Relaxed structures: P-43m Cu3TaS4(110) on Pn-3m SiC2N4(110)

3 cells of Cu3TaS4(110) on 2 of SiC2N4(110), with [1-11] along [1-10]; the film is strained by −0.5% and −0.5% in the plane and +0.6% along its normal. The learned potential PET-MAD placed the film on the substrate, for up to three pairs of terminations. DFT then relaxed up to 6 Å on each side of the interface, with the rest of the substrate held and the rest of the film rigid, and the same atoms of each slab alone.

The interface (32 C, 45 Cu, 64 N, 60 S, 16 Si and 15 Ta atoms), relaxed in r2SCAN+rVV10:
232
Lattice="0 9.3895 0 -13.2788 0 0 0 0 51.84" pbc="T T F"
N -11.444 4.974 6.771
N -4.805 4.974 6.771
C -11.819 5.056 7.887
C -5.18 5.056 7.887
N -12.145 5.14 9.112
N -5.506 5.14 9.112
N -8.616 1.501 9.994
N -1.976 1.501 9.994
C -8.211 2.673 10.11
C -1.572 2.673 10.11
N -7.821 6.465 10.132
N -1.181 6.465 10.132
N -7.727 3.739 10.18
N -1.087 3.739 10.18
Si -6.686 5.148 10.216
Si -0.046 5.148 10.216
C -8.545 7.362 10.347
C -1.906 7.362 10.347
N -9.402 8.237 10.591
N -2.762 8.237 10.591
Si -9.59 0.442 10.745
Si -2.95 0.442 10.745
N -10.851 1.002 11.646
N -4.212 1.002 11.646
N -12.755 5.235 11.806
N -6.115 5.235 11.806
C -11.583 0.453 12.47
C -4.943 0.453 12.47
C -11.822 4.982 12.532
C -5.182 4.982 12.532
N -12.313 0 13.278
N -5.674 0 13.278
N -10.925 4.695 13.278
N -4.286 4.695 13.278
Si -6.639 0 14.644
Si 0 0 14.644
N -7.605 1.366 14.644
N -0.966 1.366 14.644
C -8.299 2.347 14.644
C -1.66 2.347 14.644
N -8.993 3.329 14.644
N -2.354 3.329 14.644
Si -9.959 4.695 14.644
Si -3.32 4.695 14.644
N -8.993 6.061 14.644
N -2.354 6.061 14.644
C -8.299 7.042 14.644
C -1.66 7.042 14.644
N -7.605 8.024 14.644
N -0.966 8.024 14.644
N -12.313 0 16.01
N -5.674 0 16.01
N -10.925 4.695 16.01
N -4.286 4.695 16.01
C -11.619 0 16.991
C -4.98 0 16.991
C -11.619 4.695 16.991
C -4.98 4.695 16.991
N -10.925 0 17.973
N -4.286 0 17.973
N -12.313 4.695 17.973
N -5.674 4.695 17.973
Si -9.959 0 19.339
Si -3.32 0 19.339
N -8.993 1.366 19.339
N -2.354 1.366 19.339
C -8.299 2.347 19.339
C -1.66 2.347 19.339
N -7.605 3.329 19.339
N -0.966 3.329 19.339
Si -6.639 4.695 19.339
Si 0 4.695 19.339
N -7.605 6.061 19.339
N -0.966 6.061 19.339
C -8.299 7.042 19.339
C -1.66 7.042 19.339
N -8.993 8.024 19.339
N -2.354 8.024 19.339
N -10.933 0.024 20.711
N -4.321 0.027 20.706
N -12.267 4.616 20.681
N -5.678 4.704 20.751
C -5.243 0.674 21.157
C -11.449 5.306 21.233
C -11.95 0.015 21.343
N -6.15 1.331 21.607
C -5.047 4.514 21.756
N -10.611 5.978 21.792
N -12.97 0.07 21.997
N -1.81 4.809 22.12
C -1.486 5.975 22.25
N -1.131 7.121 22.276
N -8.383 2.775 22.479
N -8.276 9.373 22.649
Si -7.379 1.425 22.777
N -2.684 2.244 22.788
N -4.431 4.355 22.803
Si -0.642 8.546 23.042
C -8.843 3.68 23.134
Si -2.832 3.88 23.117
C -8.806 8.414 23.145
C -2.318 1.162 23.174
Si -10.156 6.013 23.436
N -1.988 0.048 23.51
N -9.347 7.456 23.65
N -9.329 4.588 23.781
N -6.755 1.675 24.338
N -11.66 6.032 24.375
C -12.315 7.085 24.402
N -12.994 8.078 24.427
C -5.646 1.168 24.725
N -4.621 0.708 25.09
S -1.92 4.372 25.085
S -10.511 1.06 25.201
S -6.456 7.122 25.228
Cu -12.918 4.738 25.269
Cu -8.315 1.447 25.518
Cu -4.515 8.291 25.715
Ta -0.977 3.047 26.913
S -0.901 0.794 26.962
Cu -11.969 1.533 27.012
S -5.289 3.842 27.003
Ta -5.408 6.137 26.991
S -12.071 3.821 27.098
Cu -3.146 4.692 27.114
S -9.854 7.009 27.065
S -3.243 7.046 27.099
Ta -9.783 9.303 27.077
Cu -7.645 7.636 27.179
S -7.575 0.545 27.413
S -2.024 3.737 28.849
S -10.978 0.645 28.934
Cu -1.999 1.408 28.917
Cu -6.409 4.476 28.935
S -4.244 0.648 29.043
S -8.678 3.764 29.042
Cu -13.165 4.544 29.002
S -6.465 6.792 28.957
S -13.124 6.896 29.046
Cu -10.925 7.696 28.98
Cu -4.336 7.683 29.027
Cu -8.826 1.426 29.118
S -7.598 0.702 30.931
S -0.992 0.66 30.927
Cu -5.378 1.444 30.932
Ta -7.588 3.01 30.927
S -12.024 3.832 30.931
S -5.418 3.79 30.927
Cu -9.804 4.573 30.932
Ta -12.014 6.14 30.927
S -9.845 6.92 30.927
S -3.171 6.961 30.931
Cu -0.951 7.703 30.932
Ta -3.162 9.27 30.927
S -4.235 0.648 32.82
S -8.662 3.778 32.82
S -13.088 6.908 32.82
S -10.879 0.646 32.913
Cu -8.688 1.443 32.865
Cu -2.046 1.439 32.867
S -2.026 3.775 32.913
Cu -13.115 4.573 32.865
Cu -6.473 4.569 32.867
S -6.452 6.905 32.913
Cu -10.899 7.699 32.867
Cu -4.262 7.703 32.865
S -7.631 0.66 34.803
S -0.958 0.702 34.806
Cu -12.017 1.444 34.807
Ta -0.948 3.01 34.803
S -12.058 3.79 34.803
S -5.385 3.832 34.806
Cu -3.165 4.573 34.807
Ta -5.375 6.14 34.803
S -3.205 6.92 34.803
S -9.811 6.961 34.806
Cu -7.591 7.703 34.807
Ta -9.801 9.27 34.803
S -10.875 0.648 36.695
Cu -8.686 1.439 36.742
Cu -2.049 1.443 36.741
S -2.022 3.778 36.695
Cu -13.112 4.569 36.742
Cu -6.475 4.573 36.741
S -6.449 6.908 36.695
Cu -10.902 7.703 36.741
Cu -4.259 7.699 36.742
S -4.239 0.646 36.789
S -8.665 3.775 36.789
S -13.092 6.905 36.789
S -7.598 0.702 38.682
S -0.992 0.66 38.679
Cu -5.378 1.444 38.683
Ta -7.588 3.01 38.678
S -12.024 3.832 38.682
S -5.418 3.79 38.679
Cu -9.804 4.573 38.683
Ta -12.014 6.14 38.678
S -9.845 6.92 38.679
S -3.171 6.961 38.682
Cu -0.951 7.703 38.683
Ta -3.162 9.27 38.678
S -4.25 0.646 40.559
Cu -8.772 1.43 40.565
Cu -2.007 1.388 40.647
S -8.676 3.776 40.559
Cu -6.433 4.518 40.647
Cu -13.198 4.56 40.565
S -13.102 6.906 40.559
Cu -10.86 7.647 40.647
Cu -4.346 7.69 40.565
S -10.907 0.595 40.697
S -2.054 3.724 40.697
S -6.481 6.854 40.697
S -7.601 0.711 42.42
S -12.027 3.84 42.42
S -3.175 6.97 42.42
Cu -11.984 1.511 42.528
Cu -3.131 4.641 42.528
Cu -7.557 7.771 42.528
S -0.897 0.741 42.567
Ta -0.961 3.017 42.608
S -5.324 3.87 42.567
Ta -5.388 6.146 42.608
S -9.75 7 42.567
Ta -9.814 9.276 42.608
Cu -8.765 1.776 43.971
Cu -13.191 4.905 43.971
Cu -4.339 8.035 43.971
S -10.769 0.995 44.432
S -1.916 4.125 44.432
S -6.343 7.254 44.432

The slab of Pn-3m SiC2N4(110) alone (32 C, 64 N and 16 Si atoms), relaxed in r2SCAN+rVV10:
112
Lattice="0 9.3895 0 -13.2788 0 0 0 0 32" pbc="T T F"
N -11.444 4.974 6.913
N -4.805 4.974 6.913
C -11.819 5.056 8.03
C -5.18 5.056 8.03
N -12.145 5.14 9.255
N -5.506 5.14 9.255
N -8.616 1.501 10.137
N -1.976 1.501 10.137
C -8.211 2.673 10.252
C -1.572 2.673 10.252
N -7.727 3.739 10.323
N -1.087 3.739 10.323
N -7.821 6.465 10.275
N -1.181 6.465 10.275
Si -6.686 5.148 10.359
Si -0.046 5.148 10.359
C -8.545 7.362 10.489
C -1.906 7.362 10.489
N -9.402 8.237 10.734
N -2.762 8.237 10.734
Si -9.59 0.442 10.888
Si -2.95 0.442 10.888
N -10.851 1.002 11.789
N -4.212 1.002 11.789
N -12.755 5.235 11.949
N -6.115 5.235 11.949
C -11.583 0.453 12.613
C -4.943 0.453 12.613
C -11.822 4.982 12.675
C -5.182 4.982 12.675
N -12.313 0 13.421
N -5.674 0 13.421
N -10.925 4.695 13.421
N -4.286 4.695 13.421
Si -6.639 0 14.787
Si 0 0 14.787
N -7.605 1.366 14.787
N -0.966 1.366 14.787
C -8.299 2.347 14.787
C -1.66 2.347 14.787
N -8.993 3.329 14.787
N -2.354 3.329 14.787
Si -9.959 4.695 14.787
Si -3.32 4.695 14.787
N -8.993 6.061 14.787
N -2.354 6.061 14.787
C -8.299 7.042 14.787
C -1.66 7.042 14.787
N -7.605 8.024 14.787
N -0.966 8.024 14.787
N -12.313 0 16.153
N -5.674 0 16.153
N -10.925 4.695 16.153
N -4.286 4.695 16.153
C -11.619 0 17.134
C -4.98 0 17.134
C -11.619 4.695 17.134
C -4.98 4.695 17.134
N -10.925 0 18.116
N -4.286 0 18.116
N -12.313 4.695 18.116
N -5.674 4.695 18.116
Si -9.959 0 19.482
Si -3.32 0 19.482
N -8.993 1.366 19.482
N -2.354 1.366 19.482
C -8.299 2.347 19.482
C -1.66 2.347 19.482
N -7.605 3.329 19.482
N -0.966 3.329 19.482
Si -6.639 4.695 19.482
Si 0 4.695 19.482
N -7.605 6.061 19.482
N -0.966 6.061 19.482
C -8.299 7.042 19.482
C -1.66 7.042 19.482
N -8.993 8.024 19.482
N -2.354 8.024 19.482
N -10.968 0.01 20.834
N -4.284 9.361 20.849
N -12.325 4.675 20.876
N -5.675 4.722 20.866
C -5.018 0.746 21.433
C -11.469 5.234 21.531
C -11.923 9.131 21.509
C -4.962 4.646 21.809
N -5.76 1.513 21.988
N -10.625 5.765 22.195
N -12.903 8.868 22.176
N -4.226 4.645 22.782
N -8.49 7.352 22.79
C -8.138 8.496 23.035
N -7.819 0.248 23.208
Si -9.554 6.218 23.439
Si -6.63 1.46 23.488
N -7.48 2.922 23.537
Si -2.964 4.146 23.667
N -2.648 2.573 23.829
C -8.127 3.893 23.784
Si -0.15 8.842 23.786
N -1.184 7.499 23.935
C -1.844 1.667 24.014
N -0.948 0.894 24.132
N -8.776 4.88 24.064
C -1.626 6.424 24.145
N -2.018 5.276 24.368
N -10.468 6.911 24.711
C -4.627 0.491 24.776
N -5.65 1.269 24.796
C -11.295 7.783 24.755
N -3.654 9.207 24.778
N -12.133 8.665 24.857

The strained slab of P-43m Cu3TaS4(110) alone (45 Cu, 60 S and 15 Ta atoms), relaxed in r2SCAN+rVV10:
120
Lattice="0 9.3895 0 -13.2788 0 0 0 0 33.6" pbc="T T F"
S -9.525 0.699 7.161
S -0.672 3.829 7.161
S -5.098 6.959 7.161
Cu -7.499 1.466 7.57
Cu -11.925 4.596 7.57
Cu -3.073 7.726 7.57
S -12.94 0.482 9.018
Ta -12.995 2.763 9.004
S -4.087 3.612 9.018
Ta -4.143 5.893 9.004
S -8.514 6.742 9.018
Ta -8.569 9.023 9.004
Cu -10.741 1.256 9.07
Cu -1.889 4.386 9.07
Cu -6.315 7.515 9.07
S -6.357 0.456 9.172
S -10.784 3.586 9.172
S -1.931 6.716 9.172
S -9.664 0.347 10.919
Cu -0.765 1.143 10.948
S -0.811 3.477 10.919
Cu -5.191 4.273 10.948
S -5.238 6.607 10.919
Cu -9.617 7.403 10.948
S -3.005 0.386 11.041
Cu -7.518 1.166 11.035
S -7.431 3.515 11.041
Cu -11.944 4.295 11.035
S -11.857 6.645 11.041
Cu -3.091 7.425 11.035
S -13.022 0.401 12.923
S -6.349 0.443 12.926
Cu -4.129 1.184 12.927
Ta -6.339 2.751 12.923
S -4.17 3.531 12.923
S -10.775 3.572 12.926
Cu -8.556 4.314 12.927
Ta -10.766 5.88 12.923
S -8.596 6.661 12.923
S -1.923 6.702 12.926
Cu -12.982 7.444 12.927
Ta -1.913 9.01 12.923
S -2.987 0.389 14.816
S -7.413 3.518 14.816
S -11.839 6.648 14.816
S -9.63 0.386 14.909
Cu -7.44 1.184 14.861
Cu -0.798 1.18 14.862
S -0.777 3.516 14.909
Cu -11.866 4.314 14.861
Cu -5.224 4.31 14.862
S -5.204 6.646 14.909
Cu -9.65 7.439 14.862
Cu -3.014 7.443 14.861
S -12.989 0.443 16.802
S -6.383 0.401 16.799
Cu -10.769 1.184 16.803
Ta -12.979 2.751 16.798
S -10.809 3.531 16.799
S -4.136 3.572 16.802
Cu -1.916 4.314 16.803
Ta -4.126 5.88 16.798
S -8.562 6.702 16.802
S -1.957 6.661 16.799
Cu -6.342 7.444 16.803
Ta -8.552 9.01 16.798
S -9.626 0.389 18.691
Cu -7.437 1.18 18.738
Cu -0.8 1.184 18.736
S -0.774 3.518 18.691
Cu -11.863 4.31 18.738
Cu -5.227 4.314 18.736
S -5.2 6.648 18.691
Cu -9.653 7.443 18.736
Cu -3.011 7.439 18.738
S -2.991 0.386 18.784
S -7.417 3.516 18.784
S -11.843 6.646 18.784
S -13.022 0.401 20.675
S -6.349 0.443 20.678
Cu -4.129 1.184 20.679
Ta -6.339 2.751 20.674
S -4.17 3.531 20.675
S -10.775 3.572 20.678
Cu -8.556 4.314 20.679
Ta -10.766 5.88 20.674
S -8.596 6.661 20.675
S -1.923 6.702 20.678
Cu -12.982 7.444 20.679
Ta -1.913 9.01 20.674
S -3.001 0.387 22.555
Cu -0.759 1.129 22.643
Cu -7.524 1.171 22.561
S -7.427 3.517 22.555
Cu -11.95 4.301 22.561
Cu -5.185 4.258 22.643
S -11.854 6.647 22.555
Cu -9.611 7.388 22.643
Cu -3.098 7.431 22.561
S -9.658 0.335 22.693
S -0.806 3.465 22.693
S -5.232 6.595 22.693
S -6.353 0.451 24.416
S -10.779 3.581 24.416
S -1.926 6.711 24.416
Cu -10.735 1.252 24.524
Cu -1.883 4.382 24.524
Cu -6.309 7.512 24.524
S -12.928 0.481 24.562
Ta -12.992 2.757 24.604
S -4.075 3.611 24.562
Ta -4.139 5.887 24.604
S -8.502 6.741 24.562
Ta -8.565 9.017 24.604
Cu -7.517 1.516 25.967
Cu -11.943 4.646 25.967
Cu -3.09 7.776 25.967
S -9.52 0.736 26.428
S -0.668 3.865 26.428
S -5.094 6.995 26.428
